Relaxed structures: Pna21 ZnCl2(010) on I4/mmm K2HgO2(001)

2 cells of ZnCl2(010) on 5 of K2HgO2(001), with [10-1] along [2-10]; the film is strained by +0.7% and −4.2% in the plane and +3.2% along its normal. The learned potential PET-MAD placed the film on the substrate, for up to three pairs of terminations. DFT then relaxed up to 6 Å on each side of the interface, with the rest of the substrate held and the rest of the film rigid, and the same atoms of each slab alone.

The interface (40 Cl, 15 Hg, 30 K, 30 O and 20 Zn atoms), relaxed in r2SCAN+rVV10:
135
Lattice="3.856 7.7119 0 -7.7119 3.856 0 0 0 53.76" pbc="T T F"
K -1.921 1.931 6.991
K -5.777 5.787 6.991
K -1.921 5.787 6.991
K 1.935 5.787 6.991
K -1.921 9.643 6.991
O -7.704 3.859 7.412
O -3.848 3.859 7.412
O 0.008 3.859 7.412
O -3.848 7.715 7.412
O 0.008 7.715 7.412
Hg -7.708 3.859 9.386
Hg -3.852 3.859 9.386
Hg 0.004 3.859 9.386
Hg -3.852 7.715 9.386
Hg 0.004 7.715 9.386
O -3.861 3.855 11.357
O -0.005 3.855 11.357
O -3.861 7.711 11.357
O -0.005 7.711 11.357
O 3.851 7.711 11.357
K -1.928 1.928 11.742
K -5.784 5.784 11.742
K -1.928 5.784 11.742
K 1.928 5.784 11.742
K -1.928 9.64 11.742
K 0 0 13.982
K -3.856 3.856 13.982
K 0 3.856 13.982
K -3.856 7.712 13.982
K 0 7.712 13.982
O -1.928 1.928 14.373
O -5.784 5.784 14.373
O -1.928 5.784 14.373
O 1.928 5.784 14.373
O -1.928 9.64 14.373
Hg -1.928 1.928 16.359
Hg -5.784 5.784 16.359
Hg -1.928 5.784 16.359
Hg 1.928 5.784 16.359
Hg -1.928 9.64 16.359
O -1.928 1.928 18.345
O -5.784 5.784 18.345
O -1.928 5.784 18.345
O 1.928 5.784 18.345
O -1.928 9.64 18.345
K 0 0 18.736
K -3.856 3.856 18.736
K 0 3.856 18.736
K -3.856 7.712 18.736
K 0 7.712 18.736
K -1.928 1.928 20.976
K -5.784 5.784 20.976
K -1.928 5.784 20.976
K 1.928 5.784 20.976
K -1.928 9.64 20.976
O -3.857 3.857 21.345
O 0.001 0.001 21.398
O 0.001 3.857 21.401
O -3.856 7.712 21.389
O 0 7.71 21.37
Hg -3.863 3.853 23.312
Hg -0.019 7.69 23.339
Hg 0.003 0.019 23.369
Hg -0.001 3.85 23.372
Hg -3.854 7.728 23.36
O -0.001 0.026 25.34
O -3.867 3.848 25.278
O -0.008 3.843 25.344
O -3.852 7.737 25.33
O -0.034 7.684 25.307
K -1.977 1.904 25.717
K -1.96 5.744 25.717
K -5.758 5.807 25.742
K -1.92 9.655 25.669
K 1.928 5.804 25.788
Cl -3.933 5.595 28.566
Cl 1.671 7.711 28.587
Cl -0.697 3.527 28.806
Cl -2.778 9.334 28.889
Zn -0.77 1.347 29.381
Zn -2.769 7.15 29.389
Zn -0.194 4.652 30.704
Cl -3.683 2.664 30.847
Cl 2.087 4.611 30.839
Cl -6.77 4.84 30.78
Cl -1.031 6.766 30.777
Zn -2.091 10.43 30.755
Cl -0.797 3.627 32.659
Cl -3.889 5.808 32.744
Cl 1.897 7.741 32.743
Cl -2.732 9.409 32.692
Zn -3.058 3.688 32.779
Zn 2.715 5.617 32.776
Cl -3.739 2.654 34.671
Cl 2.045 4.582 34.671
Cl -6.8 4.85 34.715
Zn -5.028 6.255 34.65
Cl -1.016 6.778 34.715
Zn 0.756 8.182 34.65
Zn -0.207 1.43 36.644
Cl -0.847 3.614 36.621
Cl -3.91 5.815 36.579
Zn -2.135 7.214 36.644
Cl 1.874 7.743 36.579
Cl -2.775 9.398 36.621
Zn -0.214 4.639 38.534
Zn -2.142 10.423 38.534
Cl -3.733 2.671 38.594
Cl 2.051 4.599 38.594
Cl -6.797 4.845 38.559
Cl -1.013 6.773 38.559
Cl -0.842 3.634 40.469
Zn -3.107 3.679 40.526
Zn 2.677 5.607 40.526
Cl -3.908 5.811 40.506
Cl 1.876 7.739 40.506
Cl -2.77 9.418 40.469
Cl -3.728 2.643 42.439
Cl 2.056 4.571 42.439
Zn -5.052 6.226 42.414
Zn 0.732 8.154 42.414
Cl -6.832 4.831 42.537
Cl -1.048 6.759 42.537
Cl -0.802 3.601 44.448
Cl -3.944 5.804 44.353
Cl 1.84 7.732 44.353
Cl -2.73 9.385 44.448
Zn -0.219 1.406 44.501
Zn -2.146 7.19 44.501
Zn -5.431 2.985 45.875
Zn 0.353 4.913 45.875
Cl -6.791 4.711 46.381
Cl -1.007 6.639 46.381
Cl -3.546 2.587 46.714
Cl 2.238 4.515 46.714

The strained slab of Pna21 ZnCl2(010) alone (40 Cl and 20 Zn atoms), relaxed in r2SCAN+rVV10:
60
Lattice="3.856 7.7119 0 -7.7119 3.856 0 0 0 32" pbc="T T F"
Cl -3.992 5.625 6.913
Cl 1.791 7.553 6.913
Cl -0.769 3.483 7.239
Cl -2.697 9.267 7.239
Zn -0.796 1.297 7.748
Zn -2.723 7.081 7.748
Zn -0.174 4.606 9.105
Zn -2.102 10.39 9.105
Cl -3.687 2.639 9.244
Cl 2.097 4.566 9.244
Cl -6.791 4.793 9.156
Cl -1.006 6.721 9.156
Cl -0.798 3.603 11.065
Cl -3.886 5.784 11.146
Cl 1.898 7.711 11.146
Cl -2.726 9.387 11.064
Zn -3.06 3.66 11.17
Zn 2.724 5.588 11.17
Cl -3.724 2.636 13.078
Cl 2.06 4.564 13.078
Cl -6.785 4.832 13.122
Zn -5.014 6.237 13.057
Cl -1.001 6.76 13.122
Zn 0.77 8.165 13.057
Cl -0.832 3.596 15.028
Cl -3.895 5.797 14.986
Cl 1.889 7.725 14.986
Cl -2.76 9.38 15.028
Zn -0.192 1.412 15.051
Zn -2.12 7.196 15.051
Zn -0.199 4.621 16.941
Zn -2.127 10.405 16.941
Cl -3.719 2.653 17.001
Cl 2.065 4.581 17.001
Cl -6.783 4.827 16.965
Cl -0.999 6.755 16.965
Cl -0.827 3.616 18.876
Zn -3.092 3.661 18.933
Zn 2.692 5.589 18.933
Cl -3.893 5.793 18.913
Cl 1.891 7.721 18.913
Cl -2.755 9.4 18.876
Cl -3.713 2.625 20.846
Cl 2.071 4.553 20.846
Zn -5.037 6.208 20.822
Zn 0.747 8.136 20.822
Cl -6.817 4.813 20.944
Cl -1.033 6.741 20.944
Cl -3.93 5.786 22.76
Cl 1.854 7.714 22.76
Zn -0.204 1.388 22.909
Cl -0.787 3.583 22.855
Zn -2.132 7.172 22.909
Cl -2.715 9.367 22.855
Zn -5.417 2.967 24.282
Zn 0.367 4.895 24.282
Cl -6.777 4.693 24.788
Cl -0.993 6.621 24.788
Cl -3.531 2.569 25.121
Cl -5.46 8.353 25.121

The interface (40 Cl, 15 Hg, 30 K, 30 O and 20 Zn atoms), relaxed in r2SCAN+rVV10:
135
Lattice="3.856 7.7119 0 -7.7119 3.856 0 0 0 53.76" pbc="T T F"
K -1.921 1.931 6.737
K -5.777 5.787 6.737
K -1.921 5.787 6.737
K 1.935 5.787 6.737
K -1.921 9.643 6.737
O -7.704 3.859 7.158
O -3.848 3.859 7.158
O 0.008 3.859 7.158
O -3.848 7.715 7.158
O 0.008 7.715 7.158
Hg -7.708 3.859 9.133
Hg -3.852 3.859 9.133
Hg 0.004 3.859 9.133
Hg -3.852 7.715 9.133
Hg 0.004 7.715 9.133
O -3.861 3.855 11.104
O -0.005 3.855 11.104
O -3.861 7.711 11.104
O -0.005 7.711 11.104
O 3.851 7.711 11.104
K -1.928 1.928 11.489
K -5.784 5.784 11.489
K -1.928 5.784 11.489
K 1.928 5.784 11.489
K -1.928 9.64 11.489
K 0 0 13.728
K -3.856 3.856 13.728
K 0 3.856 13.728
K -3.856 7.712 13.728
K 0 7.712 13.728
O -1.928 1.928 14.119
O -5.784 5.784 14.119
O -1.928 5.784 14.119
O 1.928 5.784 14.119
O -1.928 9.64 14.119
Hg -1.928 1.928 16.106
Hg -5.784 5.784 16.106
Hg -1.928 5.784 16.106
Hg 1.928 5.784 16.106
Hg -1.928 9.64 16.106
O -1.928 1.928 18.092
O -5.784 5.784 18.092
O -1.928 5.784 18.092
O 1.928 5.784 18.092
O -1.928 9.64 18.092
K 0 0 18.483
K -3.856 3.856 18.483
K 0 3.856 18.483
K -3.856 7.712 18.483
K 0 7.712 18.483
K -1.928 1.928 20.723
K -5.784 5.784 20.723
K -1.928 5.784 20.723
K 1.928 5.784 20.723
K -1.928 9.64 20.723
O -0.001 0.001 21.09
O -3.856 3.857 21.119
O -3.857 7.71 21.145
O 0.001 7.712 21.121
O 0.002 3.855 21.171
Hg -3.842 3.849 23.089
Hg 0.028 3.844 23.143
Hg -3.873 7.702 23.117
Hg -0.013 7.721 23.091
Hg 3.843 7.716 23.058
O 3.837 7.715 25.024
O -3.837 3.838 25.058
O 0.033 3.842 25.119
O -3.879 7.701 25.089
O -0.023 7.728 25.061
K -1.921 1.922 25.428
K -1.97 9.654 25.413
K -5.761 5.725 25.49
K -1.916 5.776 25.513
K 1.912 5.821 25.502
Cl -6.122 3.715 28.271
Cl -0.205 5.879 28.386
Cl -4.53 7.662 28.648
Cl -2.591 1.785 28.744
Zn 1.036 4.304 29.033
Zn -4.701 2.404 29.109
Cl 0.418 2.763 30.58
Cl -2.973 4.696 30.642
Zn -3.769 8.521 30.631
Zn -1.817 2.703 30.695
Cl 2.861 6.692 30.672
Cl -1.529 8.591 30.66
Cl -4.471 7.457 32.524
Cl -2.537 1.674 32.583
Zn -3.988 5.232 32.606
Zn 1.792 7.149 32.609
Cl -5.829 3.908 32.675
Cl -0.048 5.825 32.671
Cl 0.161 2.64 34.602
Zn -6.911 4.312 34.625
Cl -2.902 4.841 34.56
Zn -1.127 6.24 34.625
Cl 2.882 6.769 34.56
Cl -1.767 8.424 34.602
Zn 0.794 3.666 36.515
Cl -5.789 3.872 36.539
Cl -0.005 5.8 36.539
Zn -1.133 9.45 36.515
Cl -2.725 1.698 36.575
Cl -4.653 7.481 36.575
Zn -2.099 2.706 38.507
Cl 0.167 2.661 38.45
Cl -2.899 4.837 38.487
Cl 2.885 6.765 38.487
Cl -1.761 8.445 38.45
Zn -4.026 8.49 38.507
Cl -2.73 1.68 40.423
Zn -4.02 5.281 40.402
Zn 1.764 7.209 40.402
Cl -4.658 7.464 40.423
Cl -5.791 3.877 40.467
Cl -0.008 5.805 40.467
Cl -2.926 4.854 42.343
Cl 2.858 6.782 42.343
Zn -6.878 4.269 42.422
Zn -1.094 6.197 42.422
Cl 0.302 2.629 42.464
Cl -1.625 8.413 42.464
Cl -2.545 1.739 44.426
Zn 0.999 3.668 44.365
Cl -5.843 3.776 44.375
Cl -0.059 5.704 44.375
Cl -4.473 7.523 44.426
Zn -0.929 9.452 44.365
Zn -1.919 3.228 46.031
Zn -3.847 9.012 46.031
Cl 0.239 2.734 46.312
Cl -1.689 8.518 46.312
Cl -3.264 4.589 46.895
Cl 2.52 6.517 46.895

The strained slab of Pna21 ZnCl2(010) alone (40 Cl and 20 Zn atoms), relaxed in r2SCAN+rVV10:
60
Lattice="3.856 7.7119 0 -7.7119 3.856 0 0 0 32" pbc="T T F"
Cl -0.476 5.397 6.6
Cl -6.197 3.626 6.658
Cl -2.72 1.712 7.222
Cl -4.651 7.474 7.221
Zn 0.895 4.075 7.487
Zn -1.016 9.948 7.51
Cl 0.281 2.625 9.131
Cl -1.651 8.426 9.081
Zn -1.959 2.637 9.17
Cl -3.018 4.676 9.157
Cl 2.763 6.605 9.152
Zn -3.892 8.422 9.16
Cl -2.666 1.597 11.068
Zn -4.055 5.168 11.107
Zn 1.729 7.094 11.105
Cl -4.576 7.386 11.068
Cl -5.882 3.82 11.191
Cl -0.103 5.751 11.188
Cl 0.093 2.577 13.107
Zn -6.979 4.25 13.13
Cl -2.969 4.778 13.065
Zn -1.195 6.178 13.13
Cl 2.814 6.706 13.065
Cl -1.834 8.361 13.107
Zn 0.727 3.603 15.02
Cl -5.857 3.809 15.045
Cl -0.073 5.737 15.045
Zn -1.201 9.387 15.02
Cl -2.793 1.635 15.08
Cl -4.721 7.419 15.08
Zn -2.166 2.643 17.012
Cl 0.099 2.598 16.955
Cl -2.967 4.774 16.992
Cl 2.817 6.703 16.992
Zn -4.094 8.427 17.012
Cl -1.829 8.382 16.955
Cl -2.798 1.618 18.928
Zn -4.088 5.218 18.907
Zn 1.696 7.146 18.907
Cl -4.726 7.402 18.928
Cl -5.859 3.814 18.972
Cl -0.075 5.742 18.972
Cl -2.994 4.792 20.848
Cl 2.79 6.72 20.848
Zn -6.946 4.206 20.928
Zn -1.162 6.134 20.928
Cl 0.234 2.566 20.97
Cl -1.693 8.35 20.97
Cl -2.613 1.676 22.931
Zn 0.931 3.605 22.87
Cl -5.911 3.714 22.88
Cl -0.127 5.642 22.88
Cl -4.54 7.46 22.931
Zn -0.997 9.389 22.87
Zn -1.987 3.165 24.537
Zn -3.915 8.949 24.537
Cl 0.171 2.671 24.817
Cl -1.757 8.455 24.817
Cl -3.331 4.526 25.4
Cl 2.453 6.454 25.4
